Relaxed point defects in Bi2GeO5 (Cmc21)

Each is one defect in a periodic cell, named by the atoms that it adds and removes. Nearby atoms may have rearranged, and its site needn't be the most stable one. Unless it was free, the lattice is the bulk crystal's, which may come from another functional.

One interstitial Ge atom (Bi16Ge9O40, charge +2), loosely relaxed in r2SCAN:
65
Lattice="-7.8613 2.7598 5.4013 7.8613 -2.7598 5.4013 0 11.0392 0" pbc="T T T"
O 0.01 1.952 0.187
Ge -0.325 5.967 0.89
O -1.495 4.386 1.075
O 1.591 10.306 1.128
Ge -0.054 3.358 1.232
Ge 0.056 9.482 1.219
O -0.038 8.797 2.879
O 0.176 3.061 2.954
O -1.532 0.891 3.593
O 1.496 6.464 3.566
O -1.652 6.514 3.66
O 1.566 0.84 3.801
Ge -0.062 7.236 3.808
Ge 0.01 1.59 4.017
Bi 2.604 4.324 4.025
Bi -2.705 4.368 4.047
Bi -5.273 7.099 4.003
Bi -2.639 9.873 4.021
Bi 5.091 1.479 4.062
Bi 5.245 7.086 4.085
Bi 2.617 9.792 4.055
Bi -5.207 12.615 4.083
O 3.902 0.009 5.325
O 3.832 2.786 5.308
O -3.972 2.904 5.322
O -3.989 5.649 5.298
O 3.894 5.568 5.29
O -3.954 8.343 5.296
O 3.942 8.34 5.291
O -7.347 11.049 5.334
O -3.916 11.131 5.307
O -0.049 7.782 5.531
O -0.072 2.217 5.702
O -6.762 7.381 6.113
O -1.464 10.257 6.107
O 1.492 4.597 6.243
O -1.567 4.585 6.3
O 6.333 7.355 6.265
O 1.557 9.948 6.42
Ge -0.059 9.294 6.49
Ge -0.029 3.809 6.59
Bi -2.711 6.813 6.62
Bi -2.602 1.286 6.737
Bi 2.556 6.861 6.677
Bi 5.137 -1.513 6.765
Bi 2.558 1.177 6.757
Bi -5.197 3.993 6.823
Bi 4.885 4.119 6.77
Bi -5.088 9.65 6.787
O 3.91 -0.033 8.018
O 3.747 2.744 8.047
O -3.833 5.539 8.038
O 3.789 5.528 7.962
O -3.925 8.245 7.982
O 3.873 8.261 7.988
O -3.877 11.016 7.978
O -3.912 2.744 8.064
O -0.512 8.579 8.107
O 0.013 3.27 8.337
O 1.588 6.578 8.796
O -1.555 0.909 8.882
O 1.481 0.855 8.893
Ge -0.02 1.676 9.189
Ge 0.13 7.392 9.245
O -1.019 6.21 9.888

One interstitial Ge atom (Bi16Ge9O40, charge +5, atomic moments summing to 0.9 μB), loosely relaxed in r2SCAN:
65
Lattice="-7.8613 2.7598 5.4013 7.8613 -2.7598 5.4013 0 11.0392 0" pbc="T T T"
O 0.091 2.181 0.237
O 0.179 7.584 0.208
Ge 0.089 3.717 1.199
Ge 0.112 9.114 1.152
O -3.618 10.859 2.526
O 3.797 0.002 2.646
O 3.793 2.74 2.682
O -2.761 8.421 2.708
O 0.419 3.168 2.894
O 0.155 8.751 2.895
O -1.203 6.085 3.391
O 1.441 0.73 3.628
O -1.578 1.129 3.735
Ge -0.007 7.244 3.868
Bi 5.127 1.474 3.987
Ge 0.049 1.745 3.975
Bi 2.744 4.257 4.121
O 1.662 6.699 4.057
Bi 2.54 9.834 4.119
Bi -5.384 12.603 4.073
Bi -2.776 4.239 4.17
Bi -5.169 7.15 4.167
Bi -2.542 10.008 4.337
O 3.929 2.763 5.321
O -4.132 2.864 5.319
O 3.896 -0.008 5.363
O -4.015 5.615 5.363
O 4.247 8.15 5.418
O -3.871 8.479 5.35
O -4.033 11.163 5.352
O -0.341 7.861 5.572
O 0.156 2.267 5.695
O 3.715 5.588 5.919
O 1.077 4.823 6.063
O 6.459 7.161 6.134
O -6.375 7.407 6.083
O -6.377 12.866 6.167
O 1.463 10.058 6.269
Bi 1.84 6.75 6.399
O 6.285 1.514 6.452
O -1.611 10.189 6.55
O -1.81 4.272 6.626
Ge -0.074 9.341 6.642
Bi -2.797 1.536 6.695
Ge -0.143 3.743 6.692
Ge 4.769 6.836 6.72
Bi 5.236 -1.184 6.762
Bi 2.604 1.245 6.809
Bi 5.462 3.62 6.836
Bi -5.388 4.018 6.827
Bi -5.108 9.584 6.841
Bi -2.687 6.698 6.877
O -3.921 11.126 7.982
O 3.894 -0.061 8.057
O 3.961 2.681 8.05
O -3.859 8.265 8.129
O -0.035 8.718 8.339
O 0.319 3.287 8.373
O 1.429 6.317 8.711
O 1.451 0.786 8.927
O -1.564 1.154 8.938
O -1.588 6.398 9.048
Bi -2.396 10.111 9.095
Ge 0.047 1.759 9.296
Ge -0.02 7.139 9.267

One interstitial Ge atom (Bi16Ge9O40, charge +3, atomic moments summing to 0.8 μB), relaxed in r2SCAN:
65
Lattice="-7.8613 2.7598 5.4013 7.8613 -2.7598 5.4013 0 11.0392 0" pbc="T T T"
O 0.21 2.072 0.161
O 0.228 7.918 0.207
Ge -0.54 5.97 0.669
O 0.978 4.868 0.78
Ge -0.047 3.436 1.231
Ge 0.035 9.424 1.288
O 0.17 3.111 2.938
O -0.041 8.826 2.976
O -1.547 6.424 3.526
O -1.557 0.946 3.604
O 1.536 6.54 3.601
O 1.504 0.774 3.65
Ge -0.045 7.24 3.878
Bi 5.007 1.435 3.995
Ge 0.013 1.61 3.978
Bi -5.236 7.12 4.044
Bi -5.169 12.58 4.045
Bi -2.7 4.347 4.076
Bi 2.563 4.372 4.061
Bi 5.274 7.116 4.101
Bi 2.612 9.754 4.058
Bi -2.587 9.907 4.05
O 3.871 0.016 5.288
O 3.808 2.805 5.294
O -3.963 2.866 5.293
O 3.894 5.593 5.327
O -3.979 5.65 5.294
O -3.889 8.319 5.349
O 3.96 8.346 5.312
O -3.879 11.138 5.315
O -0.138 7.753 5.608
O 0.035 2.221 5.666
O -1.448 10.271 6.144
O -1.592 4.51 6.275
O 1.467 4.666 6.254
O 6.355 7.364 6.298
O 1.578 9.93 6.347
O 6.306 1.584 6.359
O -6.275 12.906 6.383
Ge -0.045 9.307 6.505
Ge -0.019 3.804 6.575
Bi -2.597 1.302 6.744
Bi -2.754 6.781 6.699
Bi 2.609 6.905 6.698
Bi 5.166 -1.485 6.751
Bi 2.542 1.156 6.76
Bi -5.255 3.92 6.784
Bi 4.811 4.112 6.774
Bi -5.04 9.652 6.796
O 3.913 -0.04 7.991
O -3.954 2.696 8.026
O -3.977 5.496 8.011
O 3.812 5.538 8.006
O -3.918 8.236 8.03
O 3.939 8.274 7.981
O -3.826 11.008 7.989
O 3.7 2.769 8.063
O -0.371 8.722 8.21
O 0.059 3.26 8.31
O 1.449 0.783 8.846
O 1.736 6.723 8.921
O -1.576 0.984 8.988
Ge 0.006 1.688 9.188
Ge 0.195 7.411 9.235
O -0.987 6.133 9.669

O in place of one Bi atom (Bi15Ge8O41, charge +1, atomic moments summing to 1.8 μB), loosely relaxed in r2SCAN:
64
Lattice="-7.8613 2.7598 5.4013 7.8613 -2.7598 5.4013 0 11.0392 0" pbc="T T T"
O -0.028 7.744 0.224
Ge 0.048 3.69 1.219
Ge 0.006 9.311 1.151
O 0.017 3.17 2.947
O 0.108 8.798 2.904
O -1.458 0.776 3.479
O -1.548 6.518 3.525
O 1.494 6.416 3.672
Ge -0.018 7.274 3.871
Ge -0.034 1.658 3.965
Bi -2.693 9.766 3.968
O 1.566 1.003 4.103
Bi -2.596 4.326 4.064
Bi 2.554 4.328 4.134
Bi -5.217 6.973 4.095
Bi 5.104 7.064 4.119
Bi 2.523 9.966 4.167
Bi -5.235 12.698 4.23
Bi 5.468 1.6 4.324
O -3.569 2.58 5.219
O -3.837 5.647 5.224
O 3.984 0.069 5.296
O 4.007 2.858 5.28
O 3.844 5.605 5.332
O -3.931 8.307 5.308
O 3.848 8.361 5.322
O -3.945 10.976 5.306
O 7.645 -0.498 5.547
O -0.219 7.797 5.604
O -0.411 2.245 5.665
O 1.512 4.426 6.222
O -1.47 4.761 6.218
O 1.558 9.958 6.236
O -1.475 10.215 6.235
O -6.359 12.877 6.219
O -6.326 7.287 6.276
O 6.28 7.267 6.306
O 6.41 1.85 6.365
Ge -0.076 3.779 6.578
Bi -2.651 6.804 6.637
Ge -0.02 9.299 6.596
Bi -2.636 1.058 6.662
Bi 5.161 -1.532 6.805
Bi 2.701 1.301 6.754
Bi 5.192 4.085 6.8
Bi 2.598 6.799 6.811
Bi -5.212 9.452 6.762
O -4.343 4.096 7.299
O 3.936 0.012 7.995
O 3.926 2.739 7.967
O -3.887 3.017 7.956
O -3.955 5.24 7.965
O 3.866 5.477 8.015
O -3.969 8.154 8.019
O 3.889 8.194 8.002
O -3.972 11.005 7.983
O -0.039 3.314 8.319
O -0.072 8.779 8.312
O -1.525 0.941 8.807
O 1.516 0.965 8.931
O -1.553 6.428 9.021
O 1.49 6.441 8.967
Ge -0.015 1.743 9.239
Ge -0.023 7.242 9.299

O in place of one Bi atom (Bi15Ge8O41, charge +3), loosely relaxed in r2SCAN:
64
Lattice="-7.8613 2.7598 5.4013 7.8613 -2.7598 5.4013 0 11.0392 0" pbc="T T T"
O -0.104 2.163 0.201
O -0.05 7.676 0.193
Ge 0.027 9.264 1.035
Ge 0.081 3.646 1.219
O 0.312 8.826 2.79
O 0.065 3.17 2.956
O -1.501 0.823 3.495
O -1.567 6.659 3.484
O 1.462 6.377 3.648
Ge 0.002 7.341 3.811
Ge -0.035 1.653 3.957
Bi -2.779 9.841 4.023
O 1.556 0.946 4.056
Bi 2.531 4.286 4.136
Bi -2.53 4.441 4.11
Bi -5.222 7.023 4.131
Bi 5.086 7.042 4.143
Bi -4.994 1.756 4.191
Bi 2.541 9.955 4.227
Bi 5.5 1.595 4.329
O -3.525 2.75 5.213
O 4 0.077 5.32
O 4.006 2.817 5.269
O 3.783 5.582 5.334
O -3.793 5.732 5.259
O -3.942 8.411 5.333
O -3.987 11.155 5.331
O 3.836 8.326 5.4
O -0.182 7.87 5.538
O -0.358 2.225 5.669
O -6.357 12.826 5.867
O 1.533 10.03 6.216
O 6.431 1.783 6.332
O 1.529 4.43 6.264
O -1.437 4.757 6.272
O -6.321 7.297 6.266
O 6.328 7.29 6.282
O -1.531 10.212 6.276
Ge -0.052 3.74 6.619
Bi -2.623 6.889 6.643
Ge -0.03 9.334 6.592
Bi 2.702 1.373 6.7
Bi 5.151 -1.53 6.793
Bi -2.603 1.104 6.797
Bi 5.142 4.137 6.791
Bi 2.484 6.737 6.802
Bi -5.294 9.444 6.856
O -4.342 4.013 7.265
O -3.996 2.909 7.919
O 3.896 0.005 7.987
O 3.927 2.757 7.971
O -3.998 5.108 7.972
O 3.862 5.567 8.02
O -4.014 8.09 8.009
O -4.005 11.011 8.043
O 3.666 8.389 8.147
O 0.049 3.165 8.339
O -0.002 8.764 8.297
O 1.525 0.74 8.907
O -1.508 0.838 8.922
O 1.398 6.325 8.907
O -1.62 6.435 9.004
Ge 0.022 1.609 9.302
Ge -0.059 7.214 9.257

O in place of one Bi atom (Bi15Ge8O41, charge -1), loosely relaxed in r2SCAN:
64
Lattice="-7.8613 2.7598 5.4013 7.8613 -2.7598 5.4013 0 11.0392 0" pbc="T T T"
O -0.058 2.24 0.216
O -0.127 7.703 0.246
Ge 0.01 3.763 1.178
Ge -0.061 9.26 1.184
O 0.043 3.252 2.913
O -0.058 8.786 2.941
O -1.449 0.869 3.498
O -1.469 6.391 3.53
O 1.548 6.493 3.584
Ge 0.017 1.73 3.899
Ge 0.014 7.244 3.887
O 1.593 1.003 3.955
Bi 5.229 1.613 4
Bi 2.685 4.203 3.992
Bi -2.722 9.798 3.994
Bi 2.543 9.968 4.021
Bi -2.585 4.426 4.123
Bi 5.132 7.045 4.09
Bi -5.219 7.058 4.131
Bi -5.322 12.641 4.207
O 3.941 0.037 5.226
O -3.794 5.768 5.228
O 3.933 2.778 5.341
O 3.933 5.513 5.298
O 3.852 8.31 5.285
O -3.998 8.442 5.306
O -3.866 11.178 5.262
O -3.946 2.903 5.476
O -0.219 2.333 5.604
O -0.049 7.72 5.628
O -6.38 7.409 6.248
O 1.534 10.025 6.189
O 6.341 1.814 6.288
O 1.56 4.497 6.35
O -1.475 4.744 6.31
O 6.282 7.314 6.303
O -1.495 10.057 6.33
O -6.362 12.682 6.259
Ge -0.02 3.82 6.614
Ge 0.031 9.244 6.596
O -4.447 3.498 6.694
Bi 2.646 6.683 6.734
Bi 5.15 -1.556 6.772
Bi -2.472 1.059 6.763
Bi 2.706 1.222 6.758
Bi 5.211 3.952 6.752
Bi -2.666 6.803 6.794
Bi -5.246 9.581 6.782
O -3.864 2.797 7.808
O 3.96 2.652 7.997
O 3.928 5.429 8.015
O 3.889 8.163 7.97
O -4.006 8.295 8.005
O -3.886 10.996 7.964
O 3.921 -0.085 8.064
O -3.862 5.643 8.121
O -0.071 3.26 8.336
O 0.084 8.771 8.34
O 1.482 0.899 8.936
O -1.513 0.89 8.969
O -1.474 6.429 8.983
O 1.571 6.473 9.028
Ge -0.01 1.727 9.308
Ge 0.033 7.228 9.317

O in place of one Bi atom (Bi15Ge8O41, charge -3), loosely relaxed in r2SCAN:
64
Lattice="-7.8613 2.7598 5.4013 7.8613 -2.7598 5.4013 0 11.0392 0" pbc="T T T"
O -0.057 2.215 0.233
O -0.252 7.701 0.181
Ge -0.02 9.241 1.124
Ge 0.006 3.731 1.208
O 2.777 2.708 2.49
O 0.174 3.197 2.939
O -0.139 8.827 2.881
O -1.496 0.957 3.522
O -1.51 6.451 3.507
O 1.518 6.551 3.526
Ge -0.027 7.289 3.831
Bi 5.171 1.39 4.045
Ge 0.026 1.696 3.959
Bi 2.553 4.282 4.045
Bi -5.188 7.058 4.033
Bi 2.657 9.822 3.955
Bi -2.729 4.255 4.066
Bi 5.243 7.056 4.074
Bi -2.614 9.85 4.061
O 1.44 0.732 4.178
Bi -5.212 12.64 4.194
O -3.817 5.761 5.147
O 3.891 2.806 5.155
O 3.871 0.016 5.35
O -3.804 2.744 5.268
O 3.986 5.583 5.335
O -3.928 8.394 5.285
O 3.967 8.355 5.265
O -3.902 11.1 5.285
O -0.15 2.368 5.641
O -0.009 7.769 5.576
O -6.551 7.522 6.106
O -1.459 4.734 6.197
O 6.427 7.436 6.169
O -1.411 10.168 6.176
O -6.248 12.519 6.303
O 6.248 1.646 6.466
O 1.63 9.935 6.485
O 1.548 4.563 6.57
Ge 0.023 9.279 6.593
Bi 2.527 1.124 6.715
Ge -0.031 3.851 6.661
Bi 5.16 3.88 6.731
Bi -2.607 6.772 6.669
Bi -5.21 9.522 6.726
Bi 5.179 -1.467 6.761
Bi -2.699 1.315 6.753
Bi 2.727 6.761 6.757
O -3.671 5.224 7.758
O 3.835 2.656 7.929
O -3.897 10.882 7.937
O 3.885 -0.049 7.986
O 3.97 5.445 8.006
O -4.02 8.089 7.975
O 3.99 8.195 7.964
O -3.765 2.552 8.188
O -0.188 8.719 8.301
O -0.2 3.216 8.352
O -1.377 6.216 8.854
O -1.458 0.788 8.996
O 1.525 0.955 8.957
O 1.638 6.632 9.045
Ge -0.01 1.688 9.326
Ge 0.001 7.187 9.264

O in place of one Bi atom (Bi15Ge8O41, charge -5), loosely relaxed in r2SCAN:
64
Lattice="-7.8613 2.7598 5.4013 7.8613 -2.7598 5.4013 0 11.0392 0" pbc="T T T"
O 0.022 7.771 0.23
Ge 0.067 9.32 1.194
Ge -0.009 3.489 1.443
O -1.543 4.444 1.401
O 0.117 1.704 1.871
O -0.016 8.832 2.939
O 0.146 3.599 3.411
O 1.551 6.493 3.536
O -1.525 6.577 3.642
O -1.53 0.904 3.712
Ge 0.084 1.762 3.743
Ge 0.047 7.281 3.893
Bi 2.796 9.986 3.896
Bi 5.289 1.487 4.047
Bi 2.735 4.174 3.973
Bi 5.209 7.063 3.986
Bi -2.681 9.782 4.031
O 1.663 1.03 4.149
Bi -2.611 4.251 4.056
Bi -5.216 6.895 4.158
Bi -5.23 12.803 4.237
O 7.194 -0.062 5.148
O 4.035 8.424 5.187
O -3.974 11.032 5.239
O 3.977 0.099 5.345
O -3.73 2.744 5.295
O -3.82 5.644 5.253
O 4.013 5.573 5.257
O -3.978 8.318 5.28
O 3.936 2.773 5.374
O -0.198 2.181 5.63
O 0.139 7.754 5.635
O 1.583 4.516 6.17
O -1.423 4.708 6.189
O 6.438 7.382 6.22
O -1.523 9.962 6.218
O -6.427 7.14 6.293
Ge 0.03 3.755 6.422
O 1.561 10.094 6.351
O -6.193 12.705 6.393
Bi -2.56 1.231 6.634
Bi 2.627 1.204 6.64
Ge 0.042 9.298 6.594
Bi 2.738 6.673 6.719
Bi -5.193 9.517 6.722
Bi 5.254 3.848 6.835
Bi -2.631 6.683 6.752
Bi 5.312 -1.52 6.852
O 3.99 8.119 7.91
O -3.925 8.251 7.948
O -3.913 10.94 7.887
O 3.913 -0.053 7.998
O 3.911 2.674 8.028
O 3.92 5.363 7.981
O 0.006 3.271 8.145
O -3.796 5.528 8.094
O -3.446 2.57 8.203
O 0.023 8.787 8.328
O -1.175 0.608 8.624
O -1.438 6.46 9.024
O 1.577 6.456 8.963
O 1.632 1.164 9.219
Ge -0.013 1.78 9.194
Ge 0.072 7.259 9.294

O in place of one Bi atom (Bi15Ge8O41, charge +2, atomic moments summing to 0.9 μB), loosely relaxed in r2SCAN:
64
Lattice="-7.8613 2.7598 5.4013 7.8613 -2.7598 5.4013 0 11.0392 0" pbc="T T T"
O -0.206 2.247 0.165
O -0.079 7.724 0.202
Ge -0.005 9.284 1.11
Ge 0.049 3.684 1.236
O 0.139 8.801 2.861
O -0.004 3.178 2.968
O -1.455 0.768 3.464
O -1.544 6.527 3.516
O 1.491 6.41 3.682
Ge -0.009 7.291 3.857
Ge -0.038 1.653 3.967
Bi -2.716 9.784 3.989
O 1.569 1.013 4.112
Bi 2.541 4.305 4.13
Bi -2.574 4.403 4.084
Bi -5.23 6.999 4.105
Bi 5.086 7.04 4.106
Bi 2.52 9.961 4.202
Bi -5.125 12.737 4.211
Bi 5.488 1.577 4.34
O -3.504 2.631 5.211
O -3.822 5.692 5.234
O 3.979 0.071 5.327
O 4.005 2.841 5.275
O 3.828 5.595 5.333
O 3.849 8.337 5.342
O -3.946 8.353 5.327
O -3.959 11.046 5.306
O -0.232 7.839 5.577
O -0.421 2.218 5.677
O -6.343 12.822 6.1
O 1.532 4.393 6.234
O -1.434 4.778 6.177
O 1.546 9.993 6.245
O -6.325 7.281 6.291
O 6.302 7.309 6.283
O -1.5 10.235 6.259
O 6.411 1.844 6.38
Ge -0.067 3.76 6.578
Bi -2.635 6.833 6.649
Ge -0.029 9.32 6.599
Bi -2.627 1.088 6.712
Bi 2.69 1.327 6.725
Bi 5.174 -1.576 6.789
Bi 5.172 4.094 6.781
Bi 2.588 6.786 6.825
Bi -5.266 9.448 6.795
O -4.331 4.069 7.281
O -3.905 2.978 7.941
O 3.904 -0.024 8.007
O 3.933 2.729 7.965
O -3.924 5.194 7.958
O 3.874 5.488 8.025
O -3.982 8.152 8.016
O 3.841 8.237 8.041
O -3.978 11.005 7.985
O -0.032 3.286 8.318
O -0.05 8.781 8.312
O -1.528 0.929 8.82
O 1.51 0.91 8.945
O -1.562 6.406 8.985
O 1.484 6.43 8.972
Ge -0.012 1.723 9.256
Ge -0.035 7.228 9.274

O in place of one Bi atom (Bi15Ge8O41, charge -2, atomic moments summing to 0.8 μB), loosely relaxed in r2SCAN:
64
Lattice="-7.8613 2.7598 5.4013 7.8613 -2.7598 5.4013 0 11.0392 0" pbc="T T T"
O -0.023 2.235 0.218
O -0.225 7.671 0.175
Ge -0.015 9.209 1.131
Ge 0.012 3.744 1.207
O 2.808 2.586 2.355
O 0.146 3.19 2.928
O -0.065 8.763 2.889
O -1.497 0.927 3.524
O -1.492 6.411 3.508
O 1.546 6.476 3.607
Ge 0.022 1.69 3.947
Ge -0.008 7.24 3.858
Bi 2.659 9.86 3.954
O 1.471 0.78 4.141
Bi 5.223 1.37 4.138
Bi -2.746 4.242 4.093
Bi 2.567 4.387 4.131
Bi -5.207 7.058 4.061
Bi 5.257 7.104 4.079
Bi -2.593 9.869 4.069
Bi -5.236 12.633 4.206
O 3.916 2.8 5.163
O -3.825 5.759 5.177
O -3.845 2.755 5.296
O 3.924 5.601 5.31
O -3.927 8.399 5.279
O 3.966 8.358 5.292
O -3.91 11.085 5.302
O 3.901 0.021 5.367
O -0.203 2.338 5.627
O -0.04 7.752 5.593
O -6.515 7.512 6.138
O 6.402 7.379 6.214
O -1.426 10.157 6.188
O 1.495 4.59 6.303
O -1.527 4.698 6.256
O -6.261 12.548 6.3
O 6.255 1.66 6.418
O 1.628 9.931 6.448
Ge -0.053 3.836 6.608
Bi -2.575 6.832 6.621
Ge 0.021 9.28 6.592
Bi 2.547 1.124 6.733
Bi -5.174 9.524 6.739
Bi 5.187 -1.475 6.771
Bi -2.715 1.349 6.758
Bi 5.164 3.887 6.757
Bi 2.719 6.81 6.796
O -3.734 5.266 7.787
O 3.837 2.657 7.945
O 3.895 -0.06 7.996
O 3.938 5.433 7.995
O -3.99 8.085 7.95
O 3.987 8.2 7.981
O -3.898 10.908 7.958
O -3.757 2.606 8.198
O -0.064 3.246 8.321
O -0.174 8.728 8.303
O -1.464 6.261 8.838
O -1.461 0.846 9.003
O 1.532 0.924 8.955
O 1.574 6.558 8.988
Ge -0.04 7.177 9.246
Ge 0.019 1.711 9.309

O in place of one Bi atom (Bi15Ge8O41, charge -4, atomic moments summing to 0.9 μB), loosely relaxed in r2SCAN:
64
Lattice="-7.8613 2.7598 5.4013 7.8613 -2.7598 5.4013 0 11.0392 0" pbc="T T T"
O 0.024 7.768 0.231
Ge 0.07 9.315 1.2
O -1.573 4.465 1.336
Ge -0.027 3.537 1.43
O 0.105 1.751 1.801
O 0.005 8.816 2.941
O 0.112 3.607 3.388
O 1.553 6.462 3.542
O -1.524 6.564 3.626
O -1.53 0.904 3.662
Ge 0.072 1.766 3.701
Ge 0.051 7.265 3.89
Bi 2.825 10.01 3.889
Bi 2.726 4.185 3.997
Bi 5.202 7.066 3.999
Bi -2.686 9.763 4.03
O 1.646 1.04 4.096
Bi -2.627 4.26 4.076
Bi 5.296 1.488 4.153
Bi -5.219 6.906 4.17
Bi -5.226 12.791 4.275
O 7.129 -0.022 5.085
O 4.017 8.431 5.189
O -3.959 11.04 5.239
O -3.723 2.749 5.324
O -3.827 5.642 5.285
O 3.996 5.572 5.263
O -3.963 8.315 5.29
O 3.968 0.12 5.368
O 3.942 2.785 5.389
O -0.226 2.176 5.597
O 0.119 7.746 5.63
O 1.584 4.505 6.128
O -1.411 4.722 6.141
O 6.436 7.377 6.233
O -1.511 9.989 6.2
O -6.454 7.183 6.273
Ge 0.026 3.75 6.384
O 1.562 10.083 6.362
O -6.191 12.711 6.406
Bi -2.518 1.199 6.631
Ge 0.038 9.288 6.591
Bi 2.621 1.197 6.703
Bi 2.721 6.697 6.726
Bi -5.178 9.513 6.737
Bi -2.612 6.666 6.762
Bi 5.308 -1.536 6.869
Bi 5.238 3.896 6.86
O 3.981 8.116 7.916
O -3.897 10.948 7.89
O 3.908 -0.051 8.021
O 3.903 2.687 8.039
O 3.905 5.375 7.987
O -3.918 8.233 7.962
O 0.007 3.283 8.108
O -3.736 5.487 8.143
O -3.331 2.579 8.259
O -0.04 8.728 8.313
O -1.154 0.59 8.587
O 1.605 6.458 8.968
O -1.391 6.337 9.068
O 1.623 1.188 9.218
Ge -0.023 1.794 9.153
Ge 0.085 7.225 9.31

O in place of one Ge atom (Bi16Ge7O41, charge +2, atomic moments summing to 1.7 μB), loosely relaxed in r2SCAN:
64
Lattice="-7.8613 2.7598 5.4013 7.8613 -2.7598 5.4013 0 11.0392 0" pbc="T T T"
O 0.156 7.837 0.188
O 1.481 4.681 1.023
O 1.548 10.142 1.111
O 0.106 4.569 1.207
Ge 0.012 9.295 1.248
O -3.635 5.132 2.555
O -0.156 8.645 2.926
O 1.383 1.628 3.341
O -0.971 3.423 3.439
O -1.427 0.632 3.524
O 1.562 6.503 3.696
O -1.539 6.306 3.752
Bi 5.098 1.529 3.903
Ge -0.249 1.854 3.957
Ge -0.022 7.181 3.984
Bi -5.14 12.522 4.029
Bi 2.594 4.279 4.097
Bi 5.263 7.016 4.124
Bi -5.429 7.146 4.131
Bi 2.757 9.719 4.086
Bi -2.636 9.772 4.172
Bi -2.625 4.427 4.276
O 4.017 0.053 5.227
O -3.888 2.934 5.209
O 3.975 2.843 5.29
O -4 5.659 5.313
O 3.953 8.313 5.338
O 3.957 5.535 5.359
O -4.121 8.386 5.356
O -3.835 11.136 5.382
O 7.269 2.316 5.59
O -7.424 4.686 5.613
O -0.087 7.786 5.682
O -0.063 2.033 5.753
O 1.45 4.506 6.228
O 1.538 10.111 6.163
O -1.579 4.45 6.259
O 6.324 7.26 6.274
O -1.529 10.118 6.397
Ge -0.021 3.646 6.598
Ge 0.034 9.338 6.612
Bi -5.442 4.02 6.749
Bi 5.14 4.017 6.748
Bi 5.325 -1.649 6.818
Bi 2.694 1.082 6.764
Bi 2.645 6.689 6.785
Bi -2.748 6.891 6.82
Bi -2.563 1.209 6.868
Bi -5.217 9.648 6.864
O 3.937 -0.286 7.934
O -3.992 2.792 7.974
O 3.804 5.244 8.001
O -4.021 5.501 7.953
O 3.977 8.064 8.033
O -3.977 8.275 8.04
O -3.882 11.025 8.093
O 0.022 3.16 8.336
O 0.196 8.813 8.328
O 1.516 0.689 8.739
O 1.468 6.378 8.93
O -1.601 6.651 8.945
O -1.5 0.907 9.037
Ge 0.109 1.586 9.294
Ge -0.005 7.274 9.283

O in place of one Ge atom (Bi16Ge7O41, charge +4), loosely relaxed in r2SCAN:
64
Lattice="-7.8613 2.7598 5.4013 7.8613 -2.7598 5.4013 0 11.0392 0" pbc="T T T"
O -1.4 10.281 1
O -0.244 4.474 1.171
Ge 0.066 9.303 1.216
O -3.755 11.018 2.62
O 3.645 5.13 2.654
O 0.238 8.707 2.908
O -1.358 1.605 3.243
O 0.942 3.44 3.387
O -1.593 6.59 3.532
O 1.495 0.656 3.555
O 1.491 6.3 3.695
Ge 0.278 1.852 3.914
Ge -0.01 7.223 3.917
Bi 5.179 1.522 4.027
Bi -2.592 4.282 4.08
Bi -5.178 6.891 4.055
Bi 5.399 7.053 4.148
Bi -5.118 12.514 4.115
Bi -2.69 9.632 4.17
Bi 2.698 9.811 4.155
Bi 2.522 4.451 4.324
O 3.786 2.931 5.218
O -3.853 2.819 5.265
O -3.922 5.567 5.287
O 4.251 8.51 5.319
O -3.954 11.026 5.311
O 3.99 0.095 5.382
O -3.988 8.299 5.38
O 3.847 5.683 5.452
O 7.074 -0.709 5.597
O 7.548 5.105 5.579
O 0.027 7.746 5.64
O -0.004 2.073 5.701
O -7.147 7.801 5.867
O -1.482 4.593 6.132
O -1.481 10.114 6.127
O 6.386 2.062 6.198
O -6.221 12.712 6.208
O 1.495 4.475 6.318
O 1.59 10.017 6.409
Ge -0.07 3.665 6.593
Ge -0.002 9.294 6.591
Bi 5.404 -1.487 6.782
Bi -2.561 1.09 6.783
Bi -5.181 3.846 6.761
Bi 5.065 4.112 6.813
Bi -2.626 6.637 6.819
Bi -5.168 9.503 6.845
Bi 2.613 1.132 6.852
Bi 2.626 6.932 6.97
O 4.099 -0.09 7.948
O -3.841 5.224 7.914
O 3.838 2.747 8.01
O -3.809 10.734 8.006
O -3.865 2.576 8.064
O 3.845 5.461 8.092
O -0.391 3.169 8.311
O -0.198 8.771 8.303
O -1.336 0.516 8.675
O -1.462 6.291 8.893
O 1.589 6.664 9.025
O 1.533 1.226 9.187
Ge -0.164 1.646 9.347
Ge -0.046 7.247 9.292

O in place of one Ge atom (Bi16Ge7O41, charge -2), loosely relaxed in r2SCAN:
64
Lattice="-7.8613 2.7598 5.4013 7.8613 -2.7598 5.4013 0 11.0392 0" pbc="T T T"
O -0.198 1.868 0.157
O 0.007 7.808 0.163
Ge 0.027 9.319 1.168
O -0.033 4.575 1.426
O 0.103 8.741 2.882
O -1.443 0.913 3.615
O 1.507 6.397 3.642
O -1.571 6.539 3.639
O 1.554 1.008 3.681
Bi -5.344 7.04 3.941
Ge 0.002 7.245 3.906
Bi 5.326 1.578 3.96
Bi 5.19 7.027 3.993
Bi -5.171 12.637 3.988
Bi -2.745 9.781 4.064
Bi 2.755 9.856 4.095
Bi -2.597 4.314 4.155
Bi 2.553 4.252 4.188
Ge 0.019 1.659 4.255
O -0.016 3.453 4.29
O 4.106 0.059 5.271
O 4.085 2.838 5.281
O -3.982 2.88 5.272
O -4.024 5.602 5.291
O 3.891 5.605 5.302
O -4.121 8.324 5.285
O 4.06 8.372 5.289
O -3.981 11.073 5.265
O 0.021 7.79 5.625
O -0.017 1.708 6.1
O 6.643 2.192 6.078
O -6.663 7.623 6.116
O -6.324 12.881 6.245
O -1.574 4.421 6.33
O 6.33 7.305 6.318
O -1.567 10.036 6.285
O 1.563 10.079 6.293
Ge -0.024 3.551 6.435
O 1.574 4.334 6.356
Ge 0.009 9.334 6.58
Bi 5.472 -1.519 6.709
Bi -2.779 6.79 6.726
Bi 2.71 6.834 6.748
Bi -2.643 1.173 6.766
Bi 2.749 1.232 6.771
Bi -5.278 3.996 6.752
Bi 5.256 4.019 6.763
Bi -5.34 9.495 6.77
O 4.031 -0.053 7.987
O -3.935 2.707 7.972
O 3.966 2.74 7.974
O -3.934 5.437 7.97
O 3.852 5.489 8.024
O -4.032 8.194 7.953
O 3.987 8.208 7.956
O -3.952 10.96 8.019
O -0.07 3.213 8.304
O 0.041 8.825 8.315
O -1.479 0.736 8.726
O 1.566 0.931 8.843
O 1.481 6.444 8.891
O -1.569 6.548 8.905
Ge -0.025 1.642 9.241
Ge -0.016 7.267 9.243
